Relaxed surfaces of Mg2Ni3P (R-3m)

Miller indices refer to the conventional cell with roughly a = 4.9 Å, c = 10.8 Å. A slab's termination, or an adsorbate's site, needn't be the most stable one. Unless it was free, the lattice is the bulk crystal's, which may come from another functional.

A (01-12) slab (12 Mg, 18 Ni and 6 P atoms), relaxed in RPBE:
36
Lattice="4.6667 0 0 0 10.0776 0 0 0 24.5563" pbc="T T F"
Ni 2.254 10.063 7.249
P 4.665 10.059 7.331
Mg 1.312 2.456 7.949
Mg 1.308 7.602 7.955
Ni 3.689 1.28 8.878
Ni 3.68 8.778 8.887
Ni 3.621 3.813 8.994
Ni 3.608 6.268 9.016
Mg 1.363 5.032 9.53
Mg 1.467 10.074 9.737
Ni 0.405 2.528 10.546
P 2.714 2.492 10.584
Ni 0.402 7.549 10.56
P 2.704 7.583 10.627
Mg 3.953 5.039 11.414
Mg 3.967 10.074 11.452
Ni 1.747 1.26 12.278
Ni 1.749 3.769 12.266
Ni 1.747 6.299 12.278
Ni 1.745 8.828 12.29
Mg 4.194 2.523 13.104
Mg 4.207 7.558 13.142
P 0.79 5.014 13.93
P 0.78 0.028 13.973
Ni 3.092 5.048 13.997
Ni 3.089 10.069 14.01
Mg 2.027 2.523 14.819
Mg 2.131 7.565 15.027
Ni 4.553 6.329 15.541
Ni 4.54 8.784 15.562
Ni 4.472 1.24 15.679
Ni 4.481 3.819 15.669
Mg 2.182 0.063 16.607
Mg 2.186 4.995 16.602
P 3.496 2.538 17.226
Ni 1.241 2.534 17.307

A (01-12) slab with N added as an adsorbate (24 Mg, 1 N, 36 Ni and 12 P atoms), relaxed in RPBE with the first 52 atoms held:
73
Lattice="9.3335 0 0 0 10.0776 0 0 0 24.5563" pbc="T T F"
Ni 2.254 10.063 5.999
Ni 6.92 10.063 5.999
P 4.665 10.059 6.081
P 9.332 10.059 6.081
Mg 1.312 2.456 6.699
Mg 5.978 2.456 6.699
Mg 1.308 7.602 6.705
Mg 5.975 7.602 6.705
Ni 3.689 1.28 7.628
Ni 8.355 1.28 7.628
Ni 3.68 8.778 7.637
Ni 8.347 8.778 7.637
Ni 3.621 3.813 7.744
Ni 8.288 3.813 7.744
Ni 3.608 6.268 7.766
Ni 8.275 6.268 7.766
Mg 1.363 5.032 8.28
Mg 6.03 5.032 8.28
Mg 1.467 10.074 8.487
Mg 6.134 10.074 8.487
Ni 0.405 2.528 9.296
P 2.714 2.492 9.334
Ni 5.072 2.528 9.296
P 7.381 2.492 9.334
Ni 0.402 7.549 9.31
Ni 5.068 7.549 9.31
P 2.704 7.583 9.377
P 7.371 7.583 9.377
Mg 3.953 5.039 10.164
Mg 8.62 5.039 10.164
Mg 3.967 10.074 10.202
Mg 8.634 10.074 10.202
Ni 1.747 1.26 11.028
Ni 6.414 1.26 11.028
Ni 1.749 3.769 11.016
Ni 6.416 3.769 11.016
Ni 1.747 6.299 11.028
Ni 6.414 6.299 11.028
Ni 1.745 8.828 11.04
Ni 6.412 8.828 11.04
Mg 4.194 2.523 11.854
Mg 8.86 2.523 11.854
Mg 4.207 7.558 11.892
Mg 8.874 7.558 11.892
P 0.78 0.028 12.723
P 5.446 0.028 12.723
P 0.79 5.014 12.68
Ni 3.092 5.048 12.747
P 5.457 5.014 12.68
Ni 7.759 5.048 12.747
Ni 3.089 10.069 12.76
Ni 7.756 10.069 12.76
Mg 6.673 2.532 13.572
Mg 2.031 2.558 13.6
Mg 2.155 7.597 13.632
Mg 6.788 7.576 13.75
Ni 4.546 6.352 14.27
Ni 4.546 8.786 14.305
Ni 4.446 1.245 14.444
Ni 9.146 1.233 14.443
Ni 9.132 3.815 14.417
Ni 9.117 6.305 14.375
Ni 9.238 8.77 14.442
Ni 4.434 3.853 14.451
Mg 6.818 4.998 15.343
N 0.876 7.432 15.282
Mg 2.178 0.004 15.371
Mg 6.84 0.072 15.351
Mg 2.079 5.282 15.389
P 8.136 2.536 15.975
P 3.477 2.555 15.986
Ni 5.886 2.544 16.058
Ni 1.241 2.566 16.058

A (01-12) slab with N added as an adsorbate (24 Mg, 1 N, 36 Ni and 12 P atoms), relaxed in RPBE with the first 52 atoms held:
73
Lattice="9.3335 0 0 0 10.0776 0 0 0 24.5563" pbc="T T F"
Ni 2.254 10.063 5.999
Ni 6.92 10.063 5.999
P 4.665 10.059 6.081
P 9.332 10.059 6.081
Mg 1.312 2.456 6.699
Mg 5.978 2.456 6.699
Mg 1.308 7.602 6.705
Mg 5.975 7.602 6.705
Ni 3.689 1.28 7.628
Ni 8.355 1.28 7.628
Ni 3.68 8.778 7.637
Ni 8.347 8.778 7.637
Ni 3.621 3.813 7.744
Ni 8.288 3.813 7.744
Ni 3.608 6.268 7.766
Ni 8.275 6.268 7.766
Mg 1.363 5.032 8.28
Mg 6.03 5.032 8.28
Mg 1.467 10.074 8.487
Mg 6.134 10.074 8.487
Ni 0.405 2.528 9.296
P 2.714 2.492 9.334
Ni 5.072 2.528 9.296
P 7.381 2.492 9.334
Ni 0.402 7.549 9.31
Ni 5.068 7.549 9.31
P 2.704 7.583 9.377
P 7.371 7.583 9.377
Mg 3.953 5.039 10.164
Mg 8.62 5.039 10.164
Mg 3.967 10.074 10.202
Mg 8.634 10.074 10.202
Ni 1.747 1.26 11.028
Ni 6.414 1.26 11.028
Ni 1.749 3.769 11.016
Ni 6.416 3.769 11.016
Ni 1.747 6.299 11.028
Ni 6.414 6.299 11.028
Ni 1.745 8.828 11.04
Ni 6.412 8.828 11.04
Mg 4.194 2.523 11.854
Mg 8.86 2.523 11.854
Mg 4.207 7.558 11.892
Mg 8.874 7.558 11.892
P 0.78 0.028 12.723
P 5.446 0.028 12.723
P 0.79 5.014 12.68
Ni 3.092 5.048 12.747
P 5.457 5.014 12.68
Ni 7.759 5.048 12.747
Ni 3.089 10.069 12.76
Ni 7.756 10.069 12.76
Mg 6.699 2.513 13.577
Mg 2.038 2.566 13.599
Mg 1.99 7.607 13.667
Mg 6.747 7.588 13.719
Ni 9.14 6.357 14.285
Ni 9.118 8.792 14.323
Ni 9.149 1.258 14.43
Ni 4.482 3.789 14.414
Ni 9.165 3.856 14.436
Ni 4.561 6.264 14.374
Ni 4.386 8.744 14.45
Ni 4.475 1.205 14.454
N 3.458 7.38 15.233
Mg 6.881 4.982 15.349
Mg 2.144 0.049 15.385
Mg 6.876 0.081 15.366
Mg 2.274 5.252 15.413
P 3.505 2.537 15.987
P 8.186 2.561 15.985
Ni 5.923 2.531 16.064
Ni 1.264 2.586 16.061

A (01-12) slab with O added as an adsorbate (24 Mg, 36 Ni, 1 O and 12 P atoms), relaxed in RPBE with the first 52 atoms held:
73
Lattice="9.3335 0 0 0 10.0776 0 0 0 24.5563" pbc="T T F"
Ni 2.254 10.063 5.999
Ni 6.92 10.063 5.999
P 4.665 10.059 6.081
P 9.332 10.059 6.081
Mg 1.312 2.456 6.699
Mg 5.978 2.456 6.699
Mg 1.308 7.602 6.705
Mg 5.975 7.602 6.705
Ni 3.689 1.28 7.628
Ni 8.355 1.28 7.628
Ni 3.68 8.778 7.637
Ni 8.347 8.778 7.637
Ni 3.621 3.813 7.744
Ni 8.288 3.813 7.744
Ni 3.608 6.268 7.766
Ni 8.275 6.268 7.766
Mg 1.363 5.032 8.28
Mg 6.03 5.032 8.28
Mg 1.467 10.074 8.487
Mg 6.134 10.074 8.487
Ni 0.405 2.528 9.296
P 2.714 2.492 9.334
Ni 5.072 2.528 9.296
P 7.381 2.492 9.334
Ni 0.402 7.549 9.31
Ni 5.068 7.549 9.31
P 2.704 7.583 9.377
P 7.371 7.583 9.377
Mg 3.953 5.039 10.164
Mg 8.62 5.039 10.164
Mg 3.967 10.074 10.202
Mg 8.634 10.074 10.202
Ni 1.747 1.26 11.028
Ni 6.414 1.26 11.028
Ni 1.749 3.769 11.016
Ni 6.416 3.769 11.016
Ni 1.747 6.299 11.028
Ni 6.414 6.299 11.028
Ni 1.745 8.828 11.04
Ni 6.412 8.828 11.04
Mg 4.194 2.523 11.854
Mg 8.86 2.523 11.854
Mg 4.207 7.558 11.892
Mg 8.874 7.558 11.892
P 0.78 0.028 12.723
P 5.446 0.028 12.723
P 0.79 5.014 12.68
Ni 3.092 5.048 12.747
P 5.457 5.014 12.68
Ni 7.759 5.048 12.747
Ni 3.089 10.069 12.76
Ni 7.756 10.069 12.76
Mg 2.011 2.538 13.569
Mg 6.697 2.581 13.591
Mg 2.112 7.581 13.736
Mg 6.828 7.616 13.67
Ni 4.409 6.298 14.311
Ni 9.209 6.359 14.269
Ni 9.21 8.798 14.314
Ni 4.488 1.231 14.444
Ni 9.129 1.267 14.43
Ni 4.458 3.811 14.408
Ni 4.569 8.766 14.398
Ni 9.107 3.866 14.45
Mg 2.173 0.082 15.346
Mg 2.149 5.002 15.335
O 5.711 7.27 15.294
Mg 6.885 0.108 15.363
Mg 6.72 5.286 15.376
P 3.484 2.539 15.977
P 8.154 2.577 15.987
Ni 1.228 2.552 16.058
Ni 5.913 2.59 16.056
